Relaxed point defects in GeS (Pnma)

Each is one defect in a periodic cell, named by the atoms that it adds and removes. Nearby atoms may have rearranged, and its site needn't be the most stable one. Unless it was free, the lattice is the bulk crystal's, which may come from another functional.

In in place of one Ge atom (Ge23InS24, charge -1), relaxed in r2SCAN+rVV10:
48
Lattice="0 -3.6045 -8.8481 0 -10.8135 0 -10.5729 0 -4.424" pbc="T T T"
Ge -9.236 -9.908 -12.623
Ge -9.241 -6.304 -12.639
S -8.871 -8.097 -11.086
S -8.923 -4.581 -11.052
S -8.932 -11.611 -11.011
Ge -6.616 -11.669 -10.493
Ge -6.611 -4.492 -10.517
Ge -6.523 -8.076 -10.434
S -6.867 -6.281 -8.872
S -6.91 -2.688 -8.925
S -3.653 -11.748 -8.79
S -6.856 -9.878 -8.848
S -3.623 -8.126 -8.798
S -3.636 -4.519 -8.77
Ge -9.219 -9.902 -8.336
Ge -9.222 -6.307 -8.327
Ge -9.246 -2.701 -8.34
Ge -3.988 -9.939 -7.221
Ge -3.974 -6.336 -7.197
Ge -4.004 -2.723 -7.198
S -8.924 -11.717 -6.761
S -8.911 -8.09 -6.733
S -8.935 -4.495 -6.739
S -1.645 -9.922 -6.566
S -1.626 -6.317 -6.542
S -1.654 -2.714 -6.513
Ge -6.569 -11.665 -6.074
Ge -6.567 -8.101 -6.068
Ge -6.609 -4.478 -6.064
Ge -1.308 -11.707 -4.96
Ge -1.31 -8.12 -4.97
Ge -1.333 -4.521 -4.92
S -6.911 -9.893 -4.531
S -6.922 -6.283 -4.478
S -6.925 -2.674 -4.491
S -3.657 -11.731 -4.377
S -3.654 -8.141 -4.372
S -3.696 -4.541 -4.407
In -9.596 -9.9 -4.018
Ge -4.02 -9.941 -2.783
Ge -4.014 -6.336 -2.808
Ge -4.015 -2.738 -2.813
S -1.662 -6.305 -2.207
S -1.669 -2.72 -2.201
S -1.654 -9.916 -2.131
Ge -1.293 -8.103 -0.569
Ge -1.288 -4.509 -0.626
Ge -1.284 -0.898 -0.567

In in place of one Ge atom (Ge23InS24, charge +1), relaxed in r2SCAN+rVV10:
48
Lattice="0 -3.6045 -8.8481 0 -10.8135 0 -10.5729 0 -4.424" pbc="T T T"
Ge -9.308 -9.893 -12.699
Ge -9.314 -6.343 -12.693
In -9.797 -13.543 -12.566
S -9.059 -11.606 -11.06
S -8.935 -8.115 -11.136
S -9.04 -4.631 -11.047
Ge -6.672 -11.705 -10.582
Ge -6.652 -4.492 -10.578
Ge -6.559 -8.087 -10.525
Ge -1.226 -8.103 -9.308
S -6.88 -9.9 -8.952
S -6.916 -2.698 -8.989
S -6.86 -6.289 -8.937
S -3.576 -8.123 -8.757
S -3.453 -4.502 -8.777
S -3.508 -11.757 -8.743
Ge -9.217 -9.893 -8.395
Ge -9.214 -6.301 -8.379
Ge -9.24 -2.723 -8.371
Ge -3.938 -9.935 -7.172
Ge -3.915 -6.323 -7.188
Ge -3.911 -2.746 -7.175
S -8.936 -11.724 -6.823
S -8.94 -8.095 -6.776
S -8.926 -4.509 -6.773
S -1.612 -9.909 -6.517
S -1.598 -6.301 -6.538
S -1.589 -2.709 -6.44
Ge -6.671 -11.658 -6.054
Ge -6.669 -8.11 -6.054
Ge -6.626 -4.478 -6.072
Ge -1.28 -11.669 -4.895
Ge -1.303 -8.101 -4.936
Ge -1.23 -4.554 -4.893
S -7.299 -9.903 -4.557
S -6.992 -6.288 -4.491
S -7.009 -2.678 -4.503
S -3.648 -11.754 -4.362
S -3.679 -8.102 -4.387
S -3.573 -4.521 -4.262
Ge -4.053 -9.929 -2.833
Ge -3.973 -6.351 -2.735
Ge -3.916 -2.702 -2.707
S -1.665 -9.886 -2.268
S -1.573 -6.341 -2.068
S -1.503 -2.645 -2.074
Ge -1.234 -0.775 -0.684
Ge -1.262 -8.182 -0.644

In in place of one Ge atom (Ge47InS48, atomic moments summing to 0.7 μB), relaxed in r2SCAN+rVV10:
96
Lattice="-10.5729 0 8.8481 10.5729 0 8.8481 0 10.8135 8.8481" pbc="T T T"
S -1.625 0.9 2.331
Ge -1.325 2.725 3.901
S 3.647 0.91 4.358
Ge 1.294 0.908 4.989
Ge 1.305 4.527 4.994
Ge -3.986 0.894 6.082
S 1.595 2.71 6.585
S 1.601 6.327 6.601
S -1.619 0.899 6.688
S -1.611 4.518 6.693
Ge 3.957 2.717 7.189
Ge -1.322 2.705 8.285
Ge -1.309 6.318 8.292
S -6.944 0.912 8.757
S 3.678 0.91 8.792
S 3.674 4.51 8.798
S -3.691 2.699 8.887
S 6.928 2.681 8.906
S -3.681 6.313 8.892
In -9.539 0.906 9.387
Ge 1.31 0.906 9.406
Ge 1.309 4.494 9.409
Ge 1.296 8.083 9.445
Ge -3.995 0.894 10.486
Ge 6.596 0.893 10.509
Ge -3.99 4.501 10.487
Ge 6.598 4.493 10.497
Ge -3.972 8.103 10.497
S 1.601 2.7 11.012
S 1.599 6.277 11.018
S -1.62 0.9 11.091
S -9.03 2.817 11.089
S -1.619 4.504 11.094
S -1.617 8.109 11.116
S 1.538 9.806 11.089
Ge -6.658 2.73 11.609
Ge 3.969 2.719 11.62
Ge -6.601 6.326 11.635
Ge 3.971 6.316 11.634
Ge 3.91 9.906 11.608
Ge -1.325 2.7 12.69
Ge -1.316 6.298 12.703
Ge -1.323 9.888 12.751
S 3.682 0.911 13.22
S -6.898 4.528 13.239
S 3.674 4.512 13.225
S -6.899 8.124 13.227
S 3.675 8.108 13.24
S -3.696 2.701 13.296
S 6.882 2.708 13.338
S -3.68 6.291 13.327
S 6.893 6.312 13.325
S -3.691 9.896 13.338
Ge 1.319 0.908 13.817
Ge 1.304 4.509 13.838
Ge 1.306 8.097 13.842
Ge -4.023 0.894 14.88
Ge -3.979 4.484 14.916
Ge 6.589 4.511 14.934
Ge -3.982 8.088 14.935
Ge 6.596 8.114 14.917
S 1.617 2.702 15.424
S 1.592 9.915 15.433
S -1.643 0.901 15.485
S -1.591 4.49 15.53
S 1.603 6.299 15.451
S -1.61 8.095 15.542
S 8.983 8.124 15.524
Ge 3.955 9.92 16.036
Ge 3.983 2.706 16.054
Ge -6.613 6.334 16.059
Ge 3.964 6.308 16.059
Ge -6.589 9.932 16.055
Ge -1.304 2.666 17.087
Ge -1.31 6.299 17.144
Ge -1.324 9.906 17.135
Ge 9.274 9.947 17.083
S 3.676 8.125 17.646
S 3.668 4.51 17.663
S -3.682 6.29 17.741
S -6.911 8.127 17.664
S -3.693 9.904 17.735
S 6.931 9.92 17.756
Ge 1.304 4.541 18.294
Ge 1.312 8.13 18.257
Ge -3.989 8.098 19.335
S 1.601 6.348 19.867
S -1.618 8.111 19.941
S 1.602 9.925 19.86
S -1.62 4.504 19.964
Ge 3.97 9.92 20.469
Ge -1.324 9.913 21.538
Ge -1.316 6.318 21.55
S -3.696 9.903 22.145
Ge 1.304 8.116 22.682
S 1.618 9.925 24.268
